Relaxed crystal structures

LiZnGaSe3 (Cm), relaxed in r2SCAN+rVV10:
{"group": "Cm", "cell": {"a": 13.298, "b": 3.956, "c": 5.744, "beta": 115.54}, "sites": [["Li", "2a", 0, 0, 0], ["Zn", "2a", 0.3356, 0, 0.3286], ["Ga", "2a", 0.6648, 0, 0.6431], ["Se", "2a", 0.1699, 0, 0.9041], ["Se", "2a", 0.5007, 0, 0.2547], ["Se", "2a", 0.8299, 0, 0.5725]]}

CuMgGaSe3 (Cm), relaxed in r2SCAN+rVV10:
{"group": "Cm", "cell": {"a": 13.33, "b": 4.015, "c": 5.713, "beta": 115.39}, "sites": [["Cu", "2a", 0, 0, 0], ["Mg", "2a", 0.3326, 0, 0.3225], ["Ga", "2a", 0.6601, 0, 0.6344], ["Se", "2a", 0.1558, 0, 0.8858], ["Se", "2a", 0.5026, 0, 0.2284], ["Se", "2a", 0.8325, 0, 0.5956]]}
